Relaxed structures from a DFT study of the reaction O-Hf(OMe)3* + H → O-Hf(OMe)2* + MeOH (ligand's removal by a hydrogen atom; following O-H* + Hf(OMe)4 → O-Hf(OMe)3* + MeOH; the grafted Hf is bonded to one O and one OH of the surface) on α-cristobalite SiO2(101) with 4.9 single silanols per nm²

They can include metastable forms and reference structures, such as a clean host or a free molecule. Learned potentials proposed many of the starting structures, and made any amorphous part.

A slab (C3H25HfO67Si32, net moment 1 μB), relaxed in r2SCAN+rVV10 with the first 40 atoms held:
128
Lattice="12.8567 0 0 -2.0524 12.6918 0 0 0 25" pbc="T T F"
H 7.08 2.814 6
H 3.353 5.987 6
H -0.375 9.16 6
H 8.755 12.333 6
H 1.73 0.184 6.474
H 10.859 3.357 6.474
H 7.132 6.53 6.474
H 3.405 9.703 6.474
O 5.86 1.102 7.332
O 2.133 4.275 7.332
O 11.262 7.448 7.332
O 7.535 10.621 7.332
Si 6.589 2.542 7.355
Si 2.862 5.715 7.355
Si -0.866 8.888 7.355
Si 8.264 12.061 7.355
Si 2.254 0.295 7.843
O 9.267 0.518 7.774
Si 11.383 3.467 7.843
O 5.539 3.691 7.774
Si 7.656 6.64 7.843
O 1.812 6.864 7.774
Si 3.929 9.813 7.843
O 10.941 10.037 7.774
O 0 2.816 7.898
O 9.129 5.989 7.898
O 5.402 9.162 7.898
O 1.675 12.335 7.898
Si 5.232 0.017 8.345
O 2.383 1.84 8.29
Si 1.505 3.19 8.345
O 11.512 5.013 8.29
Si 10.634 6.363 8.345
O 7.785 8.186 8.29
Si 6.907 9.536 8.345
O 4.058 11.358 8.29
O 7.806 2.577 8.414
O 4.078 5.75 8.414
O 0.351 8.923 8.414
O 9.481 12.096 8.414
Si 9.107 1.72 8.853
O 10.407 2.677 8.864
Si 5.379 4.892 8.85
O 6.679 5.85 8.862
Si 1.65 8.063 8.851
O 2.952 9.021 8.863
Si 10.781 11.237 8.853
O -0.776 12.194 8.863
O 5.218 0.671 9.82
O 1.522 3.838 9.819
O 10.656 7.006 9.823
O 6.916 10.186 9.824
O 5.204 4.308 10.346
O 1.466 7.462 10.339
O 10.588 10.657 10.349
O 8.936 1.146 10.358
O 0.069 2.187 11.249
O 9.181 5.367 11.246
Si 4.551 0.463 11.274
Si 0.847 3.608 11.26
Si 9.979 6.778 11.262
O 5.449 8.549 11.25
Si 6.254 9.951 11.271
O 1.722 11.738 11.284
O 3.562 1.684 11.634
O -0.177 4.818 11.578
O 8.968 7.994 11.587
O 5.245 11.164 11.629
Si 9.416 1.377 11.89
Si 5.67 4.549 11.878
Si 1.936 7.703 11.871
Si 11.08 10.87 11.88
O 3.405 7.086 12.139
O -0.313 10.248 12.12
O 10.88 0.77 12.17
O 7.134 3.929 12.161
O 5.805 6.122 12.209
O 2.061 9.272 12.197
O -1.66 12.44 12.238
O 9.519 2.946 12.25
O 5.761 0.504 12.356
Si 12.437 1.132 12.387
O 1.997 3.652 12.392
Si 8.681 4.318 12.381
O 11.133 6.794 12.397
Si 4.949 7.481 12.37
O 7.418 9.971 12.394
Si 1.233 10.65 12.398
Si -0.394 5.934 12.734
Si 8.745 9.11 12.742
Si 5.013 12.332 12.717
O 8.354 0.601 12.842
Si 3.326 2.812 12.786
O 4.606 3.807 12.838
O 0.876 6.931 12.825
O 10.015 10.103 12.834
O 8.92 4.988 13.85
O 5.176 8.124 13.848
O 1.527 11.242 13.85
O -0.161 1.793 13.853
H 0.754 1.764 14.171
O 2.989 2.169 14.223
H 9.833 4.958 14.169
O -0.738 5.206 14.152
H 6.088 8.13 14.169
O 8.395 8.38 14.157
O 4.632 11.656 14.175
H -0.316 4.359 14.33
H 8.777 7.51 14.314
H 4.985 10.788 14.427
H 6.198 2.318 14.508
H 3.711 1.698 14.719
O 4.988 0.91 15.413
C 6.063 1.826 15.476
Hf 2.595 11.649 15.463
H 6.994 1.317 15.74
O 3.704 10.053 15.945
H 3.54 8.03 16.139
H 5.858 2.592 16.229
C 3.557 8.922 16.77
O 1.25 11.53 16.794
H 4.152 11.653 17.066
H -0.731 11.318 17.268
H 2.634 8.968 17.357
H 4.408 8.844 17.452
C 0.211 11.646 17.716
H 0.101 12.686 18.04
H 0.411 11.028 18.596

A slab (C3H25HfO67Si32, net moment 1 μB), relaxed in r2SCAN+rVV10 with the first 40 atoms held:
128
Lattice="12.8567 0 0 -2.0524 12.6918 0 0 0 25" pbc="T T F"
H 7.08 2.814 6
H 3.353 5.987 6
H -0.375 9.16 6
H 8.755 12.333 6
H 1.73 0.184 6.474
H 10.859 3.357 6.474
H 7.132 6.53 6.474
H 3.405 9.703 6.474
O 5.86 1.102 7.332
O 2.133 4.275 7.332
O 11.262 7.448 7.332
O 7.535 10.621 7.332
Si 6.589 2.542 7.355
Si 2.862 5.715 7.355
Si -0.866 8.888 7.355
Si 8.264 12.061 7.355
Si 2.254 0.295 7.843
O 9.267 0.518 7.774
Si 11.383 3.467 7.843
O 5.539 3.691 7.774
Si 7.656 6.64 7.843
O 1.812 6.864 7.774
Si 3.929 9.813 7.843
O 10.941 10.037 7.774
O 0 2.816 7.898
O 9.129 5.989 7.898
O 5.402 9.162 7.898
O 1.675 12.335 7.898
Si 5.232 0.017 8.345
O 2.383 1.84 8.29
Si 1.505 3.19 8.345
O 11.512 5.013 8.29
Si 10.634 6.363 8.345
O 7.785 8.186 8.29
Si 6.907 9.536 8.345
O 4.058 11.358 8.29
O 7.806 2.577 8.414
O 4.078 5.75 8.414
O 0.351 8.923 8.414
O 9.481 12.096 8.414
Si 9.107 1.72 8.853
O 10.407 2.677 8.864
Si 5.379 4.892 8.85
O 6.679 5.85 8.862
Si 1.65 8.063 8.852
O 2.952 9.021 8.863
Si 10.781 11.237 8.854
O -0.776 12.194 8.863
O 5.218 0.67 9.821
O 1.524 3.839 9.819
O 10.657 7.006 9.823
O 6.916 10.186 9.824
O 5.204 4.307 10.345
O 1.465 7.463 10.339
O 8.934 1.147 10.358
O 10.589 10.66 10.35
O 0.071 2.185 11.245
O 9.181 5.367 11.245
O 5.447 8.549 11.25
Si 4.552 0.462 11.275
Si 0.848 3.607 11.259
Si 9.98 6.777 11.263
Si 6.253 9.95 11.271
O 1.723 11.737 11.287
O 3.562 1.683 11.634
O -0.178 4.815 11.576
O 8.97 7.993 11.587
O 5.246 11.165 11.629
Si 9.415 1.377 11.889
Si 5.67 4.55 11.877
Si 1.935 7.701 11.872
Si 11.08 10.871 11.882
O 3.404 7.085 12.139
O -0.314 10.249 12.122
O 10.879 0.77 12.167
O 7.134 3.93 12.161
O 5.805 6.123 12.208
O 2.059 9.27 12.2
O -1.661 12.441 12.243
O 9.518 2.945 12.251
O 5.762 0.505 12.357
Si 12.436 1.133 12.385
O 1.997 3.65 12.391
Si 8.681 4.319 12.381
O 11.134 6.792 12.397
Si 4.948 7.48 12.37
O 7.418 9.969 12.394
Si 1.233 10.649 12.401
Si -0.394 5.93 12.734
Si 8.744 9.109 12.742
Si 5.013 12.332 12.716
O 8.355 0.6 12.843
Si 3.326 2.812 12.786
O 4.606 3.807 12.837
O 0.875 6.927 12.826
O 10.014 10.104 12.835
O -0.165 1.802 13.849
O 8.918 4.989 13.85
O 5.174 8.124 13.847
O 1.526 11.241 13.853
O -0.737 5.197 14.149
H 0.747 1.768 14.173
O 2.991 2.169 14.224
H 9.831 4.961 14.169
H 6.086 8.13 14.169
O 8.395 8.379 14.157
O 4.632 11.653 14.174
H -0.332 4.338 14.313
H 8.775 7.508 14.313
H 4.985 10.785 14.425
H 6.128 2.412 14.574
H 3.713 1.698 14.719
O 4.992 0.908 15.414
C 6.065 1.825 15.495
Hf 2.601 11.647 15.464
H 7.015 1.302 15.64
O 3.711 10.048 15.94
H 3.512 8.028 16.137
H 5.911 2.508 16.334
C 3.559 8.919 16.768
O 1.266 11.527 16.806
H 4.161 11.644 17.054
H 4.422 8.825 17.433
H 2.649 8.983 17.374
H -0.686 11.273 17.372
C 0.258 11.667 17.759
H 2.17 0.029 18.017
H 0.517 11.118 18.669

A slab (C2H21HfO66Si32, net moment 1 μB), relaxed in r2SCAN+rVV10 with the first 40 atoms held:
122
Lattice="12.8567 0 0 -2.0524 12.6918 0 0 0 25" pbc="T T F"
H 7.08 2.814 6
H 3.353 5.987 6
H -0.375 9.16 6
H 8.755 12.333 6
H 1.73 0.184 6.474
H 10.859 3.357 6.474
H 7.132 6.53 6.474
H 3.405 9.703 6.474
O 5.86 1.102 7.332
O 2.133 4.275 7.332
O 11.262 7.448 7.332
O 7.535 10.621 7.332
Si 6.589 2.542 7.355
Si 2.862 5.715 7.355
Si -0.866 8.888 7.355
Si 8.264 12.061 7.355
Si 2.254 0.295 7.843
O 9.267 0.518 7.774
Si 11.383 3.467 7.843
O 5.539 3.691 7.774
Si 7.656 6.64 7.843
O 1.812 6.864 7.774
Si 3.929 9.813 7.843
O 10.941 10.037 7.774
O 0 2.816 7.898
O 9.129 5.989 7.898
O 5.402 9.162 7.898
O 1.675 12.335 7.898
Si 5.232 0.017 8.345
O 2.383 1.84 8.29
Si 1.505 3.19 8.345
O 11.512 5.013 8.29
Si 10.634 6.363 8.345
O 7.785 8.186 8.29
Si 6.907 9.536 8.345
O 4.058 11.358 8.29
O 7.806 2.577 8.414
O 4.078 5.75 8.414
O 0.351 8.923 8.414
O 9.481 12.096 8.414
Si 9.11 1.721 8.848
Si 10.774 11.236 8.849
O 10.408 2.679 8.863
Si 5.378 4.892 8.852
O 6.679 5.849 8.862
Si 1.651 8.064 8.857
O 2.952 9.023 8.862
O -0.774 12.186 8.866
O 5.228 0.62 9.846
O 1.533 3.843 9.816
O 10.671 7.013 9.818
O 6.926 10.186 9.824
O 5.206 4.302 10.346
O 10.505 10.661 10.331
O 8.95 1.147 10.351
O 1.48 7.484 10.356
O 0.145 2.142 11.241
O 9.201 5.357 11.217
O 5.461 8.536 11.229
Si 4.586 0.414 11.314
Si 0.885 3.583 11.265
Si 10.001 6.763 11.256
Si 6.276 9.931 11.272
O 1.727 11.709 11.362
O -0.166 4.766 11.6
O 8.982 7.968 11.593
O 3.619 1.654 11.666
O 5.285 11.149 11.661
Si 11.048 10.832 11.845
Si 9.465 1.389 11.868
Si 5.692 4.536 11.874
Si 1.941 7.696 11.897
O -0.355 10.155 11.947
O 10.924 0.768 12.134
O 7.163 3.919 12.134
O 9.568 2.955 12.23
O 5.818 6.11 12.205
O 3.422 7.104 12.157
O -1.635 12.389 12.237
O 2.026 9.258 12.285
O 5.795 0.428 12.407
Si 12.486 1.098 12.377
O 2.049 3.644 12.379
Si 8.708 4.314 12.36
O 11.155 6.766 12.389
Si 4.974 7.476 12.364
O 7.433 9.937 12.401
Si 1.129 10.604 12.405
Si -0.382 5.897 12.742
Si 5.097 12.324 12.747
O 8.405 0.631 12.83
Si 3.364 2.796 12.798
O 0.897 6.88 12.83
Si 8.755 9.074 12.753
O 10.019 10.074 12.842
O 4.647 3.789 12.852
O -0.123 1.759 13.842
O 8.939 4.992 13.825
O 5.25 8.132 13.828
O 1.145 11.18 13.904
H 6.164 8.077 14.143
H 0.785 1.72 14.179
O 3.002 2.163 14.234
H 9.848 4.95 14.156
O -0.746 5.186 14.163
O 8.4 8.341 14.164
H 8.791 7.476 14.327
O 4.888 11.665 14.262
H -0.317 4.347 14.365
H 5.245 10.775 14.402
H 3.688 1.607 14.688
H 5.772 2.641 15.111
Hf 2.666 11.489 15.104
O 4.977 0.75 15.306
H 6.922 1.389 15.618
C 5.891 1.742 15.723
O 3.423 9.892 15.832
H 3.448 7.843 15.932
C 3.716 8.716 16.531
H 5.716 2.005 16.77
H 4.786 8.659 16.757
H 3.16 8.69 17.472

A slab (C2H21HfO66Si32, net moment 1 μB), relaxed in r2SCAN+rVV10 with the first 40 atoms held:
122
Lattice="12.8567 0 0 -2.0524 12.6918 0 0 0 25" pbc="T T F"
H 7.08 2.814 6
H 3.353 5.987 6
H -0.375 9.16 6
H 8.755 12.333 6
H 1.73 0.184 6.474
H 10.859 3.357 6.474
H 7.132 6.53 6.474
H 3.405 9.703 6.474
O 5.86 1.102 7.332
O 2.133 4.275 7.332
O 11.262 7.448 7.332
O 7.535 10.621 7.332
Si 6.589 2.542 7.355
Si 2.862 5.715 7.355
Si -0.866 8.888 7.355
Si 8.264 12.061 7.355
Si 2.254 0.295 7.843
O 9.267 0.518 7.774
Si 11.383 3.467 7.843
O 5.539 3.691 7.774
Si 7.656 6.64 7.843
O 1.812 6.864 7.774
Si 3.929 9.813 7.843
O 10.941 10.037 7.774
O 0 2.816 7.898
O 9.129 5.989 7.898
O 5.402 9.162 7.898
O 1.675 12.335 7.898
Si 5.232 0.017 8.345
O 2.383 1.84 8.29
Si 1.505 3.19 8.345
O 11.512 5.013 8.29
Si 10.634 6.363 8.345
O 7.785 8.186 8.29
Si 6.907 9.536 8.345
O 4.058 11.358 8.29
O 7.806 2.577 8.414
O 4.078 5.75 8.414
O 0.351 8.923 8.414
O 9.481 12.096 8.414
Si 9.109 1.721 8.848
Si 10.774 11.236 8.849
O 10.407 2.679 8.863
Si 5.378 4.892 8.852
O 6.679 5.849 8.862
Si 1.651 8.064 8.856
O 2.952 9.022 8.862
O -0.774 12.186 8.866
O 5.228 0.622 9.846
O 1.532 3.841 9.817
O 10.669 7.012 9.819
O 6.928 10.187 9.823
O 5.206 4.306 10.348
O 10.509 10.66 10.332
O 8.948 1.146 10.351
O 1.478 7.483 10.355
O 0.14 2.143 11.243
O 9.203 5.354 11.221
O 5.463 8.534 11.226
Si 4.586 0.415 11.313
Si 0.882 3.582 11.265
Si 10 6.763 11.258
Si 6.275 9.931 11.269
O 1.728 11.708 11.357
O -0.165 4.767 11.6
O 8.981 7.966 11.596
O 3.618 1.653 11.668
O 5.28 11.147 11.652
Si 11.05 10.833 11.847
Si 9.459 1.385 11.87
Si 5.691 4.539 11.876
Si 1.942 7.696 11.895
O -0.353 10.157 11.957
O 10.92 0.764 12.133
O 7.161 3.92 12.137
O 9.563 2.951 12.234
O 5.818 6.113 12.212
O 3.422 7.102 12.153
O -1.637 12.39 12.238
O 2.03 9.258 12.281
O 5.793 0.426 12.407
Si 12.48 1.097 12.377
O 2.046 3.64 12.381
Si 8.707 4.312 12.363
O 11.156 6.767 12.389
Si 4.973 7.478 12.363
O 7.431 9.938 12.399
Si 1.135 10.605 12.402
Si -0.381 5.898 12.742
Si 5.093 12.315 12.747
O 8.399 0.624 12.83
Si 3.364 2.797 12.799
O 4.645 3.791 12.85
O 0.898 6.882 12.83
Si 8.753 9.076 12.753
O 10.019 10.074 12.842
O -0.132 1.758 13.843
O 8.937 4.988 13.829
O 5.241 8.144 13.825
O 1.168 11.184 13.899
H 6.153 8.092 14.143
H 0.774 1.715 14.185
O 3.008 2.166 14.238
H 9.846 4.947 14.161
O -0.744 5.188 14.163
O 8.395 8.345 14.165
H 8.787 7.482 14.332
O 4.877 11.645 14.252
H -0.314 4.351 14.367
H 5.199 10.74 14.38
H 3.703 1.625 14.695
H 6.17 2.355 14.713
Hf 2.639 11.509 15.153
O 5.002 0.762 15.308
C 5.968 1.75 15.603
H 6.905 1.294 15.933
O 3.426 9.931 15.887
H 3.486 7.881 15.981
H 5.6 2.409 16.395
C 3.752 8.757 16.576
H 4.826 8.718 16.782
H 3.214 8.721 17.528

A slab (C2H21HfO66Si32, net moment 1 μB), relaxed in r2SCAN+rVV10 with the first 40 atoms held:
122
Lattice="12.8567 0 0 -2.0524 12.6918 0 0 0 25" pbc="T T F"
H 7.08 2.814 6
H 3.353 5.987 6
H -0.375 9.16 6
H 8.755 12.333 6
H 1.73 0.184 6.474
H 10.859 3.357 6.474
H 7.132 6.53 6.474
H 3.405 9.703 6.474
O 5.86 1.102 7.332
O 2.133 4.275 7.332
O 11.262 7.448 7.332
O 7.535 10.621 7.332
Si 6.589 2.542 7.355
Si 2.862 5.715 7.355
Si -0.866 8.888 7.355
Si 8.264 12.061 7.355
Si 2.254 0.295 7.843
O 9.267 0.518 7.774
Si 11.383 3.467 7.843
O 5.539 3.691 7.774
Si 7.656 6.64 7.843
O 1.812 6.864 7.774
Si 3.929 9.813 7.843
O 10.941 10.037 7.774
O 0 2.816 7.898
O 9.129 5.989 7.898
O 5.402 9.162 7.898
O 1.675 12.335 7.898
Si 5.232 0.017 8.345
O 2.383 1.84 8.29
Si 1.505 3.19 8.345
O 11.512 5.013 8.29
Si 10.634 6.363 8.345
O 7.785 8.186 8.29
Si 6.907 9.536 8.345
O 4.058 11.358 8.29
O 7.806 2.577 8.414
O 4.078 5.75 8.414
O 0.351 8.923 8.414
O 9.481 12.096 8.414
Si 9.108 1.72 8.851
O 10.407 2.677 8.864
Si 5.379 4.894 8.852
O 6.68 5.85 8.863
Si 1.65 8.064 8.853
O 2.952 9.021 8.863
Si 10.777 11.237 8.851
O -0.775 12.19 8.864
O 5.223 0.639 9.839
O 1.525 3.835 9.82
O 10.658 7.009 9.822
O 6.938 10.184 9.82
O 1.467 7.473 10.345
O 10.549 10.661 10.342
O 8.932 1.146 10.352
O 5.205 4.327 10.356
O 0.096 2.159 11.248
O 9.197 5.354 11.237
O 5.451 8.54 11.22
Si 4.574 0.431 11.303
Si 0.86 3.588 11.264
Si 9.986 6.768 11.262
Si 6.258 9.943 11.254
O 1.715 11.721 11.324
O -0.173 4.788 11.591
O 8.966 7.974 11.595
O 5.253 11.161 11.588
O 3.599 1.667 11.66
Si 9.42 1.37 11.882
Si 5.679 4.561 11.887
Si 1.933 7.696 11.881
Si 11.054 10.851 11.869
O 10.886 0.758 12.142
O 3.409 7.096 12.142
O -0.344 10.198 12.051
O 7.143 3.939 12.159
O 5.806 6.132 12.243
O 2.043 9.262 12.24
O 9.526 2.936 12.251
O -1.658 12.413 12.25
O 5.767 0.439 12.405
Si 12.441 1.111 12.382
O 2.018 3.636 12.387
Si 8.695 4.312 12.379
O 11.144 6.783 12.391
Si 4.952 7.496 12.362
O 7.408 9.951 12.392
Si 1.178 10.622 12.398
Si -0.392 5.913 12.739
Si 8.732 9.091 12.745
Si 5.048 12.284 12.733
O 8.36 0.597 12.832
Si 3.349 2.808 12.792
O 4.623 3.809 12.849
O 0.884 6.902 12.827
O 10.001 10.086 12.836
O -0.179 1.78 13.848
O 8.935 4.986 13.845
O 5.187 8.194 13.822
O 1.348 11.202 13.883
H 0.719 1.719 14.205
O 3.005 2.182 14.239
H 9.847 4.955 14.167
O -0.749 5.196 14.158
H 6.096 8.151 14.151
O 8.369 8.365 14.159
H 5.034 10.615 14.24
O 4.792 11.548 14.177
H 8.766 7.504 14.332
H -0.325 4.353 14.351
H 6.171 2.314 14.645
H 3.712 1.726 14.75
O 4.997 0.846 15.494
Hf 2.372 11.678 15.477
C 6.068 1.765 15.586
H 7.006 1.243 15.792
H 5.873 2.48 16.39
H 3.876 8.338 16.428
O 3.282 10.303 16.406
H 5.14 9.526 16.81
C 4.08 9.283 16.935
H 3.877 9.168 18.003

A slab (C2H21HfO66Si32, net moment 1 μB), relaxed in r2SCAN+rVV10 with the first 40 atoms held:
122
Lattice="12.8567 0 0 -2.0524 12.6918 0 0 0 25" pbc="T T F"
H 7.08 2.814 6
H 3.353 5.987 6
H -0.375 9.16 6
H 8.755 12.333 6
H 1.73 0.184 6.474
H 10.859 3.357 6.474
H 7.132 6.53 6.474
H 3.405 9.703 6.474
O 5.86 1.102 7.332
O 2.133 4.275 7.332
O 11.262 7.448 7.332
O 7.535 10.621 7.332
Si 6.589 2.542 7.355
Si 2.862 5.715 7.355
Si -0.866 8.888 7.355
Si 8.264 12.061 7.355
Si 2.254 0.295 7.843
O 9.267 0.518 7.774
Si 11.383 3.467 7.843
O 5.539 3.691 7.774
Si 7.656 6.64 7.843
O 1.812 6.864 7.774
Si 3.929 9.813 7.843
O 10.941 10.037 7.774
O 0 2.816 7.898
O 9.129 5.989 7.898
O 5.402 9.162 7.898
O 1.675 12.335 7.898
Si 5.232 0.017 8.345
O 2.383 1.84 8.29
Si 1.505 3.19 8.345
O 11.512 5.013 8.29
Si 10.634 6.363 8.345
O 7.785 8.186 8.29
Si 6.907 9.536 8.345
O 4.058 11.358 8.29
O 7.806 2.577 8.414
O 4.078 5.75 8.414
O 0.351 8.923 8.414
O 9.481 12.096 8.414
Si 9.109 1.721 8.848
Si 10.774 11.236 8.849
O 10.408 2.679 8.864
Si 5.379 4.892 8.852
O 6.679 5.849 8.862
Si 1.651 8.064 8.856
O 2.952 9.023 8.863
O -0.774 12.186 8.866
O 5.229 0.623 9.846
O 1.533 3.84 9.818
O 10.67 7.012 9.819
O 6.927 10.186 9.823
O 5.206 4.305 10.347
O 10.507 10.66 10.332
O 8.948 1.147 10.351
O 1.478 7.484 10.355
O 0.141 2.141 11.244
O 9.202 5.354 11.219
O 5.461 8.535 11.228
Si 4.585 0.414 11.313
Si 0.883 3.581 11.266
Si 10 6.762 11.257
Si 6.275 9.932 11.27
O 1.727 11.707 11.354
O -0.165 4.765 11.601
O 8.98 7.966 11.594
O 3.617 1.653 11.668
O 5.282 11.149 11.653
Si 11.048 10.831 11.847
Si 9.46 1.386 11.87
Si 5.692 4.539 11.875
Si 1.941 7.696 11.895
O -0.354 10.156 11.954
O 10.919 0.764 12.134
O 7.161 3.921 12.137
O 9.564 2.952 12.234
O 5.818 6.113 12.209
O 3.421 7.103 12.154
O -1.638 12.388 12.239
O 2.029 9.258 12.283
O 5.791 0.425 12.408
Si 12.48 1.096 12.378
O 2.046 3.638 12.383
Si 8.707 4.312 12.362
O 11.155 6.766 12.388
Si 4.972 7.478 12.364
O 7.431 9.937 12.399
Si 1.133 10.605 12.399
Si -0.382 5.897 12.743
Si 5.093 12.317 12.747
O 8.399 0.627 12.83
Si 3.365 2.796 12.8
O 4.646 3.79 12.85
O 0.896 6.882 12.83
Si 8.752 9.074 12.753
O 10.018 10.072 12.842
O -0.132 1.755 13.845
O 8.938 4.991 13.828
O 5.24 8.14 13.827
O 1.164 11.187 13.896
H 6.154 8.091 14.143
H 0.774 1.712 14.186
O 3.013 2.165 14.24
H 9.846 4.95 14.159
O -0.746 5.188 14.164
O 8.394 8.342 14.164
H 8.782 7.475 14.327
O 4.877 11.65 14.253
H -0.316 4.351 14.368
H 5.212 10.75 14.388
H 3.708 1.627 14.699
H 6.136 2.386 14.749
Hf 2.636 11.508 15.148
O 5.002 0.76 15.319
C 5.975 1.74 15.618
H 6.928 1.274 15.885
H 3.341 7.881 15.917
O 3.426 9.933 15.887
H 5.64 2.36 16.454
C 3.673 8.717 16.537
H 4.743 8.598 16.729
H 3.141 8.689 17.492
